Relaxed surfaces of TiVC2 (R-3m)

Miller indices refer to the conventional cell with roughly a = 3.0 Å, c = 14.7 Å. A slab's termination, or an adsorbate's site, needn't be the most stable one. Unless it was free, the lattice is the bulk crystal's, which may come from another functional.

A (10-14) slab (8 C, 4 Ti and 4 V atoms), relaxed in RPBE:
16
Lattice="3.0119 0 0 0 6.0361 0 0 0 21.1479" pbc="T T F"
C 0 3.093 7.323
C 0 6.01 7.341
Ti 1.506 1.524 7.436
V 1.506 4.554 7.533
C 1.506 1.49 9.509
Ti 0 3.006 9.543
C 1.506 4.571 9.461
V 0 0.042 9.551
C 0 0.037 11.639
V 1.506 1.486 11.597
Ti 1.506 4.557 11.605
C 0 2.992 11.686
V 0 3.01 13.615
Ti 0 0.004 13.712
C 1.506 1.554 13.807
C 1.506 4.471 13.825

A (10-14) slab with O added as an adsorbate (16 C, 1 O, 8 Ti and 8 V atoms), relaxed in RPBE with the first 16 atoms held:
33
Lattice="6.0237 0 0 0 6.0361 0 0 0 21.1479" pbc="T T F"
C 0 3.093 6.073
C 3.012 3.093 6.073
C 0 6.01 6.091
C 3.012 6.01 6.091
Ti 1.506 1.524 6.186
Ti 4.518 1.524 6.186
V 1.506 4.554 6.283
V 4.518 4.554 6.283
C 1.506 4.571 8.211
C 4.518 4.571 8.211
V 0 0.042 8.301
V 3.012 0.042 8.301
C 1.506 1.49 8.259
C 4.518 1.49 8.259
Ti 0 3.006 8.293
Ti 3.012 3.006 8.293
V 4.518 1.487 10.327
Ti 4.518 4.565 10.349
C 3.015 0.034 10.393
C 6.02 0.034 10.393
V 1.506 1.481 10.352
C 3.013 2.995 10.419
C 6.022 2.995 10.419
Ti 1.506 4.569 10.373
V 3.057 2.951 12.331
V 5.979 2.951 12.331
Ti 3.015 0.004 12.497
Ti 6.021 0.004 12.497
C 1.506 1.579 12.493
C 4.518 1.52 12.555
C 4.518 4.432 12.595
C 1.506 4.401 12.707
O 1.506 5.222 13.791
